Relaxed structures from a DFT study of the Si-terminated fluorite NiSi2(111) / 7 atomic planes of N-terminated rock-salt TaN(111) / Si-terminated fluorite NiSi2(111) junction

They can include metastable forms and reference structures, such as a clean host or a free molecule. Learned potentials proposed many of the starting structures, and made any amorphous part.

The stack (16 N, 24 Ni, 48 Si and 12 Ta atoms), relaxed in r2SCAN under constraints:
100
Lattice="6.4072 0 0 -3.2036 5.5488 0 0 0 47" pbc="T T F"
Si 2.136 0 6.5
Si -1.068 1.85 6.5
Si 2.136 3.699 6.5
Ni 0 0 7.338
Ni 3.204 1.85 7.338
Ni 0 3.699 7.338
Si 4.271 0 8.176
Si 1.068 1.85 8.176
Si -2.136 3.699 8.176
Si 0 0 9.683
Si 3.204 1.85 9.683
Si 0 3.699 9.683
Ni 4.271 0 10.521
Ni 1.068 1.85 10.521
Ni -2.136 3.699 10.521
Si 2.136 0 11.358
Si -1.068 1.85 11.358
Si 2.136 3.699 11.358
Si 4.253 0.001 12.869
Si 1.081 1.868 12.869
Si -2.123 3.682 12.87
Ni 2.093 0.002 13.674
Ni -1.043 1.811 13.674
Ni 2.163 3.74 13.672
Si 3.209 1.851 14.467
Si 0.005 3.701 14.46
Si 0.004 0.002 14.654
Si -1.015 1.761 16.133
Si 2.186 3.781 16.122
Si -1.17 5.545 16.131
Ni 3.205 1.848 16.664
Ni 0.004 3.698 16.652
Ni 3.2 5.542 17.381
Si 3.98 0.003 17.716
Si 1.222 2.102 17.726
Si -1.99 3.454 17.713
N 0.066 0.03 19.447
N 1.518 2.65 19.397
N -1.653 2.958 19.391
N 0.196 5.54 19.402
Ta 1.796 4.478 20.373
Ta -0.23 1.892 20.464
Ta -1.438 4.811 20.504
Ta 3.222 1.865 20.609
N 4.884 0.743 21.713
N 1.451 0.968 21.728
N 0.112 3.712 21.703
N 3.325 3.86 21.727
Ta 4.8 2.721 22.848
Ta 3.208 0.094 22.863
Ta 1.768 2.712 22.855
Ta 0.023 0.011 23.185
N -1.395 4.533 24.121
N 1.55 4.566 24.144
N 3.174 1.903 24.238
N 0.058 2.011 24.157
Ta 4.818 0.954 25.309
Ta 1.489 0.807 25.379
Ta 3.311 3.872 25.363
Ta 0.183 3.788 25.56
N 3.213 0.038 26.446
N 1.679 2.717 26.494
N -1.484 2.903 26.468
N 6.229 0.032 26.577
Si 1.984 2.11 28.145
Si -1.238 3.394 28.168
Si 2.394 5.539 28.236
Ni -0.017 5.518 28.544
Ni 0.002 1.838 29.255
Ni 3.203 3.674 29.25
Si 4.217 1.738 29.783
Si 1.019 3.762 29.79
Si -2.041 5.531 29.783
Si -0.004 5.524 31.249
Si 0 1.826 31.449
Si 3.203 3.674 31.446
Ni 4.25 1.784 32.241
Ni 1.045 3.716 32.242
Ni -2.091 5.525 32.24
Si 2.126 1.844 33.043
Si -1.078 3.658 33.044
Si 2.158 5.525 33.045
Si 4.273 1.826 34.556
Si 1.069 3.676 34.556
Si -2.134 5.526 34.556
Ni 2.137 1.826 35.393
Ni -1.066 3.676 35.393
Ni 2.137 5.526 35.393
Si 0.001 1.826 36.231
Si 3.205 3.676 36.231
Si 0.001 5.526 36.231
Si 2.137 1.826 37.738
Si -1.066 3.676 37.738
Si 2.137 5.526 37.738
Ni 0.001 1.826 38.576
Ni 3.205 3.676 38.576
Ni 0.001 5.526 38.576
Si 4.273 1.826 39.414
Si 1.069 3.676 39.414
Si -2.134 5.526 39.414

The stack (16 N, 24 Ni, 48 Si and 12 Ta atoms), relaxed in r2SCAN under constraints:
100
Lattice="6.4072 0 0 -3.2036 5.5488 0 0 0 47" pbc="T T F"
Si 2.136 0 6.5
Si -1.068 1.85 6.5
Si 2.136 3.699 6.5
Ni 0 0 7.338
Ni 3.204 1.85 7.338
Ni 0 3.699 7.338
Si 4.271 0 8.176
Si 1.068 1.85 8.176
Si -2.136 3.699 8.176
Si 0 0 9.683
Si 3.204 1.85 9.683
Si 0 3.699 9.683
Ni 4.271 0 10.521
Ni 1.068 1.85 10.521
Ni -2.136 3.699 10.521
Si 2.136 0 11.358
Si -1.068 1.85 11.358
Si 2.136 3.699 11.358
Si 4.252 0.002 12.87
Si 1.082 1.868 12.87
Si -2.122 3.681 12.87
Ni 2.092 0 13.675
Ni -1.041 1.812 13.673
Ni 2.163 3.741 13.67
Si 3.211 1.85 14.46
Si 0.006 3.701 14.463
Si 0.003 0.005 14.651
Si -1.009 1.76 16.143
Si 2.19 3.784 16.114
Si -1.18 5.546 16.142
Ni 3.208 1.847 16.653
Ni 0.01 3.703 16.656
Ni 3.188 5.535 17.414
Si 3.962 0.016 17.733
Si 1.248 2.115 17.741
Si -1.994 3.473 17.699
N 3.435 0.057 19.437
N 1.601 2.722 19.385
N -1.632 2.982 19.366
N 0.161 0.155 19.463
Ta 1.899 4.603 20.21
Ta -0.137 2.04 20.507
Ta 3.316 1.92 20.63
Ta -1.405 4.729 20.603
N 4.961 0.848 21.723
N 1.586 1.078 21.707
N 0.308 3.73 21.722
N 3.201 3.89 21.688
Ta 3.283 0.004 22.793
Ta -1.528 2.892 22.808
Ta 0.196 0.123 23.103
Ta 1.804 2.783 23.087
N 3.482 1.785 24.207
N -0.033 1.945 24.174
N -1.31 4.598 24.189
N 1.721 4.828 24.172
Ta 1.681 0.946 25.292
Ta 3.367 3.756 25.265
Ta 0.413 3.636 25.388
Ta 4.784 1.072 25.686
N 0.115 5.52 26.433
N 0.044 0.07 26.458
N 1.908 2.694 26.529
N -1.325 2.953 26.51
Si 5.925 0.112 28.162
Si 2.27 2.204 28.197
Si -0.972 3.561 28.155
Ni 3.495 0.141 28.482
Ni 0.266 1.974 29.239
Ni 3.475 3.829 29.243
Si 1.456 0.13 29.753
Si 4.494 1.892 29.781
Si 1.285 3.917 29.752
Si 3.477 0.123 31.245
Si 0.27 1.976 31.432
Si 3.473 3.827 31.435
Ni 1.388 0.128 32.22
Ni 4.521 1.936 32.226
Ni 1.318 3.865 32.223
Si 5.636 0.126 33.025
Si 2.398 1.996 33.025
Si -0.805 3.809 33.025
Si 1.345 0.128 34.536
Si 4.548 1.978 34.536
Si 1.345 3.828 34.536
Ni 5.616 0.128 35.374
Ni 2.413 1.978 35.374
Ni -0.791 3.828 35.374
Si 3.48 0.128 36.212
Si 0.277 1.978 36.212
Si 3.48 3.828 36.212
Si 5.616 0.128 37.719
Si 2.413 1.978 37.719
Si -0.791 3.828 37.719
Ni 3.48 0.128 38.557
Ni 0.277 1.978 38.557
Ni 3.48 3.828 38.557
Si 1.345 0.128 39.395
Si 4.548 1.978 39.395
Si 1.345 3.828 39.395

The stack (16 N, 24 Ni, 48 Si and 12 Ta atoms), relaxed in r2SCAN under constraints:
100
Lattice="6.4072 0 0 -3.2036 5.5488 0 0 0 47" pbc="T T F"
Si 2.136 0 6.5
Si -1.068 1.85 6.5
Si 2.136 3.699 6.5
Ni 0 0 7.338
Ni 3.204 1.85 7.338
Ni 0 3.699 7.338
Si 4.271 0 8.176
Si 1.068 1.85 8.176
Si -2.136 3.699 8.176
Si 0 0 9.683
Si 3.204 1.85 9.683
Si 0 3.699 9.683
Ni 4.271 0 10.521
Ni 1.068 1.85 10.521
Ni -2.136 3.699 10.521
Si 2.136 0 11.358
Si -1.068 1.85 11.358
Si 2.136 3.699 11.358
Si 1.071 1.85 12.862
Si 4.257 3.718 12.876
Si 1.053 5.534 12.875
Ni 5.325 1.852 13.584
Ni 2.126 0.019 13.724
Ni 2.124 3.685 13.719
Si -0.011 3.725 14.584
Si 3.191 5.527 14.581
Si 3.163 1.856 14.68
Si 5.327 1.852 15.785
Si 2.099 0.083 16.246
Si 2.098 3.624 16.251
Ni 6.266 0.063 16.832
Ni -0.135 3.636 16.838
Ni 3.403 1.852 17.048
Si -2.186 3.995 17.923
Si 0.995 5.264 17.948
Si -0.824 1.84 18.156
N -2.191 4.526 19.636
N 0.988 4.738 19.677
N 2.491 1.847 19.856
N -0.623 1.857 19.884
Ta 1.028 2.898 20.626
Ta 2.478 0.076 20.828
Ta 2.746 5.428 20.865
Ta 4.063 2.834 20.963
N 4.241 0.939 22.028
N 0.852 0.988 22.11
N -0.532 3.747 22.053
N 2.292 3.667 22.129
Ta 2.495 1.738 23.196
Ta -2.335 4.483 23.169
Ta -0.733 2.023 23.41
Ta 0.893 4.828 23.438
N 5.877 0.094 24.477
N 0.91 2.773 24.496
N 2.294 0.014 24.554
N 3.928 2.822 24.579
Ta 4.106 0.927 25.644
Ta 2.22 3.882 25.742
Ta -0.716 3.685 25.778
Ta 0.734 0.863 25.98
N 2.385 1.904 26.722
N -0.729 1.915 26.751
N -2.43 4.573 26.93
N 0.749 4.785 26.971
Si 2.585 1.921 28.45
Si 3.97 4.046 28.658
Si 0.744 5.315 28.683
Ni 4.765 1.909 29.559
Ni 1.897 0.125 29.768
Ni 1.903 3.698 29.774
Si 6.071 0.137 30.355
Si -0.337 3.679 30.36
Si 2.841 1.91 30.822
Si 5.006 1.906 31.926
Si 1.772 0.037 32.023
Si 1.774 3.783 32.025
Ni 6.044 0.077 32.888
Ni -0.365 3.743 32.883
Ni 2.843 1.91 33.023
Si 3.911 0.043 33.73
Si 0.69 1.911 33.744
Si 3.912 3.777 33.731
Si 6.033 0.062 35.248
Si 2.829 1.912 35.248
Si -0.375 3.761 35.248
Ni 3.897 0.062 36.086
Ni 0.693 1.912 36.086
Ni 3.897 3.761 36.086
Si 1.761 0.062 36.924
Si 4.965 1.912 36.924
Si 1.761 3.761 36.924
Si 3.897 0.062 38.431
Si 0.693 1.912 38.431
Si 3.897 3.761 38.431
Ni 1.761 0.062 39.269
Ni 4.965 1.912 39.269
Ni 1.761 3.761 39.269
Si 6.033 0.062 40.106
Si 2.829 1.912 40.106
Si -0.375 3.761 40.106

The stack (16 N, 24 Ni, 48 Si and 12 Ta atoms), relaxed in r2SCAN under constraints:
100
Lattice="6.4072 0 0 -3.2036 5.5488 0 0 0 47" pbc="T T F"
Si 2.136 0 6.5
Si -1.068 1.85 6.5
Si 2.136 3.699 6.5
Ni 0 0 7.338
Ni 3.204 1.85 7.338
Ni 0 3.699 7.338
Si 4.271 0 8.176
Si 1.068 1.85 8.176
Si -2.136 3.699 8.176
Si 0 0 9.683
Si 3.204 1.85 9.683
Si 0 3.699 9.683
Ni 4.271 0 10.521
Ni 1.068 1.85 10.521
Ni -2.136 3.699 10.521
Si 2.136 0 11.358
Si -1.068 1.85 11.358
Si 2.136 3.699 11.358
Si 1.066 1.852 12.865
Si 4.263 3.68 12.876
Si 1.089 5.547 12.876
Ni -1.06 5.536 13.585
Ni -1.049 1.85 13.723
Ni 2.127 3.684 13.716
Si 3.228 1.854 14.578
Si 3.19 5.527 14.58
Si 0.023 3.667 14.677
Si -1.067 5.543 15.787
Si -0.99 1.865 16.249
Si 2.081 3.638 16.252
Ni 3.201 1.711 16.83
Ni -3.083 5.467 16.833
Ni -0.112 3.877 17.046
Si 4.53 0.103 17.896
Si 4.056 3.499 17.955
Si 1.989 0.228 18.164
N 4.98 0.383 19.608
N 3.616 3.217 19.674
N 1.944 0.423 19.89
N 0.345 3.15 19.863
Ta 1.987 2.394 20.649
Ta -1.146 2.122 20.774
Ta 0.414 4.983 20.941
Ta 3.373 5.099 20.88
N -1.321 4.065 22.038
N 0.474 1.4 22.104
N 3.538 1.408 22.052
N 1.981 3.872 22.121
Ta 5.196 0.27 23.091
Ta 1.964 0.399 23.396
Ta 3.624 3.138 23.427
Ta 0.194 3.196 23.364
N -1.147 2.013 24.482
N 0.459 5.024 24.539
N 3.42 4.962 24.543
N 1.933 2.398 24.552
Ta -1.288 3.98 25.631
Ta 0.61 1.162 25.707
Ta 3.601 1.383 25.666
Ta 1.778 4.132 26.002
N 2.098 0.26 26.845
N 5.278 0.475 26.847
N 0.307 3.058 26.783
N 3.424 3.157 26.844
Si 5.629 1.084 28.494
Si 2.889 3.201 28.537
Si -0.762 5.301 28.511
Ni 0.469 3.223 28.844
Ni 3.664 1.357 29.583
Ni -2.748 5.058 29.587
Si 1.476 1.445 30.102
Si -1.564 3.21 30.105
Si 1.476 4.974 30.128
Si 0.462 3.198 31.586
Si 3.665 1.351 31.778
Si -2.74 5.051 31.78
Ni 1.51 1.391 32.57
Ni -1.625 3.201 32.568
Ni 1.509 5.009 32.571
Si -0.614 1.334 33.372
Si 2.623 3.2 33.373
Si -0.613 5.069 33.372
Si 1.537 1.352 34.883
Si -1.667 3.202 34.883
Si 1.537 5.051 34.883
Ni -0.599 1.352 35.721
Ni 2.605 3.202 35.721
Ni -0.599 5.051 35.721
Si 3.673 1.352 36.559
Si 0.469 3.202 36.559
Si -2.734 5.051 36.559
Si -0.599 1.352 38.066
Si 2.605 3.202 38.066
Si -0.599 5.051 38.066
Ni 3.673 1.352 38.904
Ni 0.469 3.202 38.904
Ni -2.734 5.051 38.904
Si 1.537 1.352 39.742
Si -1.667 3.202 39.742
Si 1.537 5.051 39.742

The stack (16 N, 24 Ni, 48 Si and 12 Ta atoms), relaxed in r2SCAN under constraints:
100
Lattice="6.4072 0 0 -3.2036 5.5488 0 0 0 47" pbc="T T F"
Si 0.455 0.869 6.5
Si 3.659 2.719 6.5
Si 0.455 4.569 6.5
Ni 4.727 0.869 7.338
Ni 1.523 2.719 7.338
Ni -1.68 4.569 7.338
Si 2.591 0.869 8.176
Si -0.613 2.719 8.176
Si 2.591 4.569 8.176
Si 4.727 0.869 9.683
Si 1.523 2.719 9.683
Si -1.68 4.569 9.683
Ni 2.591 0.869 10.521
Ni -0.613 2.719 10.521
Ni 2.591 4.569 10.521
Si 0.455 0.869 11.358
Si 3.659 2.719 11.358
Si 0.455 4.569 11.358
Si 2.605 0.868 12.869
Si -0.629 2.729 12.871
Si 2.596 4.577 12.876
Ni 0.473 0.902 13.632
Ni 3.635 2.723 13.701
Ni 0.465 4.555 13.681
Si 4.735 0.866 14.529
Si -1.676 4.581 14.528
Si 1.521 2.74 14.66
Si 0.463 0.876 15.967
Si 3.602 2.71 16.141
Si 0.476 4.534 16.142
Ni 4.795 0.841 16.759
Ni -1.713 4.617 16.763
Ni 1.441 2.608 17.056
Si -0.813 2.796 17.705
Si 2.752 0.803 17.765
Si 2.942 5.021 18.151
N 2.235 3.752 19.303
N 0.254 0.515 19.536
N 3.347 0.697 19.453
N -1.12 3.162 19.47
Ta 0.741 2.455 19.88
Ta 3.674 2.538 20.612
Ta 1.687 5.385 20.639
Ta -1.252 5.208 20.709
N 1.814 1.685 21.591
N 0.375 4.034 21.622
N 3.402 4.356 21.832
N 5.117 1.499 21.865
Ta 3.387 0.479 22.906
Ta -1.257 3.389 22.874
Ta 0.36 0.684 23.063
Ta 1.805 3.322 23.098
N 3.553 2.355 24.142
N 1.834 5.212 24.106
N 0.169 2.679 24.353
N -1.27 5.027 24.378
Ta 5.262 1.324 25.333
Ta 1.797 1.503 25.262
Ta 3.278 4.173 25.36
Ta -0.195 4.253 26.084
N 3.494 0.642 26.433
N 0.399 0.464 26.516
N 1.667 3.545 26.498
N -1.687 2.96 26.677
Si 4.007 1.685 27.82
Si 0.991 0.353 28.203
Si 1.353 3.906 28.261
Ni -0.909 4.082 28.892
Ni 5.354 0.308 29.209
Ni 2.25 2.083 29.204
Si 0.061 2.162 29.824
Si 3.341 3.987 29.826
Si 3.274 0.267 29.986
Si -0.987 3.953 31.298
Si 5.411 0.28 31.437
Si 2.212 2.114 31.438
Ni 3.265 0.241 32.326
Ni 0.07 2.141 32.282
Ni 3.309 3.971 32.262
Si 1.134 0.278 33.094
Si 4.346 2.116 33.085
Si 1.165 3.966 33.092
Si 3.283 0.275 34.603
Si 0.079 2.125 34.603
Si 3.283 3.974 34.603
Ni 1.147 0.275 35.441
Ni 4.35 2.125 35.441
Ni 1.147 3.974 35.441
Si 5.418 0.275 36.279
Si 2.215 2.125 36.279
Si -0.989 3.974 36.279
Si 1.147 0.275 37.786
Si 4.35 2.125 37.786
Si 1.147 3.974 37.786
Ni 5.418 0.275 38.624
Ni 2.215 2.125 38.624
Ni -0.989 3.974 38.624
Si 3.283 0.275 39.462
Si 0.079 2.125 39.462
Si 3.283 3.974 39.462

The stack (16 N, 24 Ni, 48 Si and 12 Ta atoms), relaxed in r2SCAN under constraints:
100
Lattice="6.4072 0 0 -3.2036 5.5488 0 0 0 47" pbc="T T F"
Si 2.136 0 6.5
Si -1.068 1.85 6.5
Si 2.136 3.699 6.5
Ni 0 0 7.338
Ni 3.204 1.85 7.338
Ni 0 3.699 7.338
Si 4.271 0 8.176
Si 1.068 1.85 8.176
Si -2.136 3.699 8.176
Si 0 0 9.683
Si 3.204 1.85 9.683
Si 0 3.699 9.683
Ni 4.271 0 10.521
Ni 1.068 1.85 10.521
Ni -2.136 3.699 10.521
Si 2.136 0 11.358
Si -1.068 1.85 11.358
Si 2.136 3.699 11.358
Si 4.275 0.019 12.877
Si 1.054 1.83 12.851
Si -2.126 3.712 12.876
Ni 2.12 3.676 13.578
Ni 2.117 0.022 13.718
Ni -1.047 1.849 13.73
Si 3.227 1.894 14.57
Si 0.03 3.744 14.565
Si 0.082 0.2 15.019
Si 2.236 3.811 15.854
Si 2.292 0.054 16.113
Si -1.095 2.114 16.166
Ni 3.214 2.002 16.869
Ni 0.208 3.839 16.866
Ni 0.825 1.432 17.086
Si 3.777 0.188 18.199
Si 1.882 3.202 18.331
Si 2.986 5.537 18.446
N 3.227 0.225 19.898
N 1.726 2.929 20.091
N 0.133 0.175 20.156
N -1.503 2.92 20.182
Ta 0.087 2.069 21.001
Ta 3.378 1.951 21.135
Ta -1.323 4.761 21.117
Ta 1.565 4.863 21.237
N 3.316 3.882 22.337
N 1.638 1.117 22.391
N 5.03 1.167 22.446
N 0.082 3.655 22.447
Ta 3.324 0.109 23.384
Ta 0.107 0.048 23.699
Ta -1.623 2.945 23.739
Ta 1.739 3.004 23.694
N 3.149 1.866 24.82
N -1.324 4.77 24.824
N 0.112 1.975 24.86
N 1.659 4.971 24.853
Ta 3.311 3.872 25.95
Ta 1.637 0.878 26.144
Ta 4.792 1.336 26.099
Ta 0.326 3.844 26.063
N 3.321 0.156 27.112
N -0.063 0.205 27.152
N 1.768 2.785 27.155
N -1.391 3.101 27.174
Si 5.729 0.186 28.825
Si 2.087 2.293 28.838
Si -1.115 3.645 28.845
Ni 3.3 0.195 29.186
Ni 0.096 2.04 29.903
Ni 3.298 3.891 29.89
Si 1.26 0.193 30.428
Si 4.32 1.957 30.429
Si 1.114 3.978 30.424
Si 3.299 0.188 31.892
Si 0.093 2.037 32.094
Si 3.296 3.886 32.087
Ni 1.21 0.187 32.879
Ni 4.343 1.999 32.882
Ni 1.14 3.928 32.881
Si 5.457 0.189 33.684
Si 2.221 2.057 33.684
Si -0.982 3.871 33.684
Si 1.166 0.191 35.195
Si 4.369 2.04 35.195
Si 1.166 3.89 35.195
Ni 5.437 0.191 36.032
Ni 2.234 2.04 36.032
Ni -0.97 3.89 36.032
Si 3.301 0.191 36.87
Si 0.098 2.04 36.87
Si 3.301 3.89 36.87
Si 5.437 0.191 38.377
Si 2.234 2.04 38.377
Si -0.97 3.89 38.377
Ni 3.301 0.191 39.215
Ni 0.098 2.04 39.215
Ni 3.301 3.89 39.215
Si 1.166 0.191 40.053
Si 4.369 2.04 40.053
Si 1.166 3.89 40.053

One of the parted halves (16 N, 12 Ni, 24 Si and 12 Ta atoms), relaxed in r2SCAN with the first 18 atoms held:
64
Lattice="6.4072 0 0 -3.2036 5.5488 0 0 0 47" pbc="T T F"
Si 0.455 0.869 6.5
Si 3.659 2.719 6.5
Si 0.455 4.569 6.5
Ni 4.727 0.869 7.338
Ni 1.523 2.719 7.338
Ni -1.68 4.569 7.338
Si 2.591 0.869 8.176
Si -0.613 2.719 8.176
Si 2.591 4.569 8.176
Si 4.727 0.869 9.683
Si 1.523 2.719 9.683
Si -1.68 4.569 9.683
Ni 2.591 0.869 10.521
Ni -0.613 2.719 10.521
Ni 2.591 4.569 10.521
Si 0.455 0.869 11.358
Si 3.659 2.719 11.358
Si 0.455 4.569 11.358
Si 2.605 0.868 12.873
Si -0.629 2.731 12.873
Si 2.594 4.575 12.872
Ni 0.468 0.898 13.62
Ni 3.634 2.727 13.706
Ni 0.469 4.554 13.688
Si 4.733 0.872 14.535
Si -1.673 4.585 14.532
Si 1.518 2.731 14.664
Si 0.457 0.869 15.945
Si 3.598 2.728 16.155
Si 0.492 4.542 16.154
Ni 4.799 0.862 16.769
Ni -1.697 4.641 16.772
Ni 1.433 2.585 17.049
Si -0.809 2.83 17.705
Si 2.787 0.826 17.815
Si 2.947 5.032 18.154
N 2.27 3.822 19.348
N 0.285 0.523 19.526
N 3.406 0.717 19.5
N -1.008 3.223 19.501
Ta 0.818 2.449 19.765
Ta 3.692 2.653 20.658
Ta -1.27 5.208 20.728
Ta 1.72 5.484 20.695
N 1.858 1.718 21.539
N 0.4 4.256 21.763
N 5.126 1.614 21.943
N 3.406 4.463 21.927
Ta -1.217 3.502 22.915
Ta 3.398 0.665 22.965
Ta 1.883 3.313 23
Ta 0.459 0.822 23.059
N 1.93 5.322 24.229
N 3.526 2.561 24.272
N 0.226 2.69 24.318
N -1.3 5.16 24.331
Ta 1.712 1.515 25.419
Ta 4.908 1.508 25.645
Ta 3.308 4.332 25.689
Ta 0.092 4.279 25.781
N 0.175 0.639 26.422
N 3.417 0.63 26.453
N -1.443 3.386 26.533
N 1.801 3.434 26.455

One of the parted halves (12 Ni and 24 Si atoms), relaxed in r2SCAN with the first 18 atoms held:
36
Lattice="6.4072 0 0 -3.2036 5.5488 0 0 0 47" pbc="T T F"
Si 3.283 0.275 34.603
Si 0.079 2.125 34.603
Si 3.283 3.974 34.603
Ni 1.147 0.275 35.441
Ni 4.35 2.125 35.441
Ni 1.147 3.974 35.441
Si 5.418 0.275 36.279
Si 2.215 2.125 36.279
Si -0.989 3.974 36.279
Si 1.147 0.275 37.786
Si 4.35 2.125 37.786
Si 1.147 3.974 37.786
Ni 5.418 0.275 38.624
Ni 2.215 2.125 38.624
Ni -0.989 3.974 38.624
Si 3.283 0.275 39.462
Si 0.079 2.125 39.462
Si 3.283 3.974 39.462
Si 1.14 0.272 28.403
Si 4.343 2.122 28.403
Si 1.14 3.971 28.403
Ni 5.411 0.274 29.153
Ni 2.207 2.124 29.153
Ni -0.997 3.973 29.153
Si 3.274 0.275 29.904
Si 0.071 2.124 29.904
Si 3.274 3.974 29.904
Si 5.412 0.272 31.438
Si 2.209 2.122 31.438
Si -0.995 3.972 31.438
Ni 3.278 0.273 32.276
Ni 0.074 2.123 32.276
Ni 3.278 3.972 32.277
Si 1.143 0.274 33.103
Si 4.346 2.123 33.103
Si 1.143 3.972 33.103
